Relaxed structures: R-3m Ba3As2O8(0001) on C2/c SnNb2O6(100)

2 cells of Ba3As2O8(0001) on 2 of SnNb2O6(100), with [1-210] along [001]; the film is strained by −2.1% and −3.5% in the plane and +2.1% along its normal. The learned potential PET-MAD placed the film on the substrate, for up to three pairs of terminations. DFT then relaxed up to 6 Å on each side of the interface, with the rest of the substrate held and the rest of the film rigid, and the same atoms of each slab alone.

The interface (12 As, 18 Ba, 24 Nb, 120 O and 12 Sn atoms), relaxed in r2SCAN+rVV10:
186
Lattice="0 5.5504 0 -9.7528 0 0 0 0 60.48" pbc="T T F"
Sn -8.751 0.714 7.152
Sn -3.874 0.714 7.152
O -7.778 4.568 7.925
O -2.902 4.568 7.925
O -7.14 1.699 8.046
O -2.263 1.699 8.046
O -4.956 0.149 9.002
O -0.079 0.149 9.002
O -9.644 2.809 9.094
O -4.768 2.809 9.094
Nb -6.218 1.459 9.597
Nb -1.342 1.459 9.597
Nb -8.487 4.153 9.561
Nb -3.611 4.153 9.561
O -7.567 0.389 10.488
O -2.691 0.389 10.488
O -7.039 3.182 10.46
O -2.163 3.182 10.46
O -5.158 1.603 11.522
O -0.281 1.603 11.522
O -9.501 4.394 11.462
O -4.625 4.394 11.462
Nb -8.583 0.624 12.364
Nb -3.706 0.624 12.364
Nb -6.046 3.399 12.364
Nb -1.17 3.399 12.364
O -7.517 2.053 12.822
O -2.641 2.053 12.822
O -7.112 4.829 12.822
O -2.236 4.829 12.822
O -9.366 0.192 14.021
O -4.489 0.192 14.021
O -5.263 2.967 14.021
O -0.387 2.967 14.021
Sn -6.017 1.088 15.257
Sn -1.141 1.088 15.257
Sn -8.612 3.863 15.257
Sn -3.736 3.863 15.257
O -9.366 1.984 16.494
O -4.489 1.984 16.494
O -5.263 4.759 16.494
O -0.387 4.759 16.494
O -7.517 0.122 17.692
O -2.641 0.122 17.692
O -7.112 2.897 17.692
O -2.236 2.897 17.692
Nb -8.583 1.551 18.15
Nb -3.706 1.551 18.15
Nb -6.046 4.326 18.15
Nb -1.17 4.326 18.15
O -5.183 0.594 19
O -0.307 0.594 19
O -9.446 3.369 19
O -4.569 3.369 19
O -7.621 1.731 20.053
O -2.745 1.731 20.053
O -7.008 4.506 20.053
O -2.131 4.506 20.053
Nb -6.144 0.774 20.903
Nb -1.268 0.774 20.903
Nb -8.485 3.55 20.903
Nb -3.608 3.55 20.903
O -5.079 2.203 21.361
O -0.203 2.203 21.361
O -9.55 4.978 21.361
O -4.674 4.978 21.361
O -6.928 0.342 22.56
O -2.051 0.342 22.56
O -7.702 3.117 22.56
O -2.825 3.117 22.56
Sn -8.455 1.238 23.796
Sn -3.579 1.238 23.796
Sn -6.174 4.013 23.796
Sn -1.298 4.013 23.796
O -6.928 2.134 25.032
O -2.051 2.134 25.032
O -7.702 4.909 25.032
O -2.825 4.909 25.032
O -5.079 0.272 26.231
O -0.203 0.272 26.231
O -9.55 3.047 26.231
O -4.674 3.047 26.231
Nb -6.146 1.701 26.685
Nb -1.272 1.701 26.69
Nb -8.489 4.477 26.691
Nb -3.603 4.473 26.687
O -2.738 0.741 27.527
O -7.623 0.751 27.542
O -7.01 3.521 27.535
O -2.131 3.513 27.54
O -5.197 1.889 28.591
O -0.309 1.868 28.614
O -9.421 4.645 28.615
O -4.534 4.654 28.59
Nb -8.581 0.915 29.443
Nb -3.735 0.917 29.434
Nb -6.036 3.705 29.431
Nb -1.18 3.691 29.453
O -2.641 2.345 29.93
O -7.513 2.354 29.935
O -7.034 5.176 29.87
O -2.164 5.178 29.898
O -4.383 0.476 31.093
O -0.443 3.32 31.122
O -5.282 3.35 31.092
O -9.162 0.452 31.163
Sn -8.613 4.136 32.236
Sn -3.791 4.173 32.331
Ba -1.615 1.137 32.394
Ba -6.55 1.516 32.55
O -9.217 2.178 33.748
O -4.441 0.266 33.771
O -0.167 4.726 33.834
O -5.049 3.323 33.959
O -2.06 2.801 34.358
O -7.013 5.211 34.407
As -0.47 3.221 34.666
As -5.434 4.802 34.764
O -1.803 0.222 36.247
O -6.659 2.315 36.228
Ba -8.716 0.306 36.264
Ba -3.776 2.24 36.269
O -0.042 3.201 36.276
O -4.959 4.917 36.35
As -6.847 2.676 37.859
As -1.976 5.404 37.876
O -2.72 3.941 38.268
O -7.598 4.136 38.254
O -2.875 1.12 38.569
O -7.754 1.412 38.55
O -5.302 2.639 38.568
O -0.428 5.433 38.577
Ba -0.392 2.652 39.047
Ba -5.268 5.427 39.047
Ba -3.643 2.657 40.739
Ba -8.519 5.432 40.739
O -1.245 1.238 41.31
O -6.085 1.286 41.32
O -8.474 2.682 41.33
O -6.121 4.013 41.31
O -1.208 4.061 41.32
O -3.598 5.457 41.33
As -6.891 2.647 41.931
As -2.015 5.422 41.931
O -3.657 2.663 43.377
O -8.533 5.438 43.377
Ba -0.391 2.655 43.502
Ba -5.268 5.43 43.502
O -6.881 2.643 43.626
O -2.005 5.418 43.626
As -3.647 2.66 45.072
As -8.523 5.435 45.072
O -9.33 1.245 45.682
O -4.416 1.293 45.695
O -2.063 2.626 45.672
O -4.454 4.02 45.682
O -9.292 4.069 45.695
O -6.94 5.401 45.672
Ba -6.894 2.652 46.265
Ba -2.017 5.427 46.265
Ba -0.392 2.657 47.957
Ba -5.268 5.432 47.957
O -7.747 1.238 48.528
O -2.834 1.286 48.538
O -5.223 2.682 48.548
O -2.87 4.013 48.528
O -7.71 4.061 48.538
O -0.347 5.457 48.548
As -3.64 2.647 49.132
As -8.516 5.422 49.132
O -0.409 2.654 50.564
O -5.286 5.43 50.564
Ba -6.887 2.652 50.743
Ba -2.011 5.427 50.743
O -3.627 2.642 50.823
O -8.503 5.417 50.823
As -0.391 2.652 52.26
As -5.267 5.428 52.26
O -6.042 1.24 52.886
O -1.177 1.293 52.88
O -8.563 2.646 52.859
O -1.165 4.015 52.886
O -6.053 4.068 52.88
O -3.687 5.421 52.859
Ba -3.629 2.655 53.348
Ba -8.505 5.43 53.348

The strained slab of R-3m Ba3As2O8(0001) alone (12 As, 18 Ba and 48 O atoms), relaxed in r2SCAN+rVV10:
78
Lattice="0 5.5504 0 -9.7528 0 0 0 0 33.6" pbc="T T F"
Ba -6.904 2.646 6.974
Ba -2.027 5.422 6.974
O -4.487 1.233 7.407
O -9.359 1.287 7.4
O -1.969 2.645 7.435
O -9.362 4.007 7.404
O -4.482 4.064 7.397
O -6.846 5.42 7.434
As -0.387 2.646 8.028
As -5.263 5.42 8.028
O -6.896 2.639 9.488
O -2.02 5.415 9.488
Ba -3.651 2.651 9.56
Ba -8.527 5.424 9.56
O -0.359 2.641 9.721
O -5.235 5.412 9.721
As -6.891 2.646 11.18
As -2.014 5.422 11.179
O -2.805 1.242 11.761
O -7.681 1.278 11.771
O -5.304 2.646 11.757
O -7.681 4.016 11.761
O -2.805 4.055 11.771
O -0.428 5.422 11.757
Ba -0.38 2.644 12.343
Ba -5.257 5.42 12.343
Ba -3.631 2.649 14.035
Ba -8.508 5.424 14.035
O -1.233 1.231 14.605
O -6.073 1.279 14.616
O -8.463 2.674 14.626
O -6.11 4.006 14.605
O -1.197 4.054 14.616
O -3.586 5.45 14.626
As -6.88 2.639 15.227
As -2.003 5.415 15.227
O -3.645 2.655 16.673
O -8.522 5.431 16.673
Ba -0.38 2.647 16.797
Ba -5.256 5.422 16.797
O -6.869 2.635 16.922
O -1.993 5.41 16.922
As -3.635 2.652 18.368
As -8.512 5.428 18.368
O -9.319 1.238 18.978
O -4.404 1.286 18.991
O -2.052 2.619 18.968
O -4.442 4.013 18.978
O -9.28 4.061 18.991
O -6.928 5.394 18.968
Ba -6.882 2.644 19.561
Ba -2.006 5.42 19.561
Ba -0.38 2.649 21.253
Ba -5.257 5.424 21.253
O -7.735 1.231 21.823
O -2.822 1.279 21.834
O -5.212 2.674 21.843
O -2.859 4.006 21.823
O -7.699 4.054 21.834
O -0.335 5.45 21.843
As -3.628 2.639 22.428
As -8.505 5.414 22.428
O -0.398 2.647 23.86
O -5.274 5.422 23.86
Ba -6.876 2.644 24.039
Ba -1.999 5.42 24.039
O -3.615 2.635 24.119
O -8.492 5.41 24.119
As -0.379 2.645 25.556
As -5.256 5.42 25.556
O -6.03 1.232 26.181
O -1.165 1.285 26.175
O -8.552 2.639 26.154
O -1.154 4.008 26.181
O -6.041 4.06 26.175
O -3.675 5.414 26.154
Ba -3.618 2.647 26.643
Ba -8.494 5.422 26.643
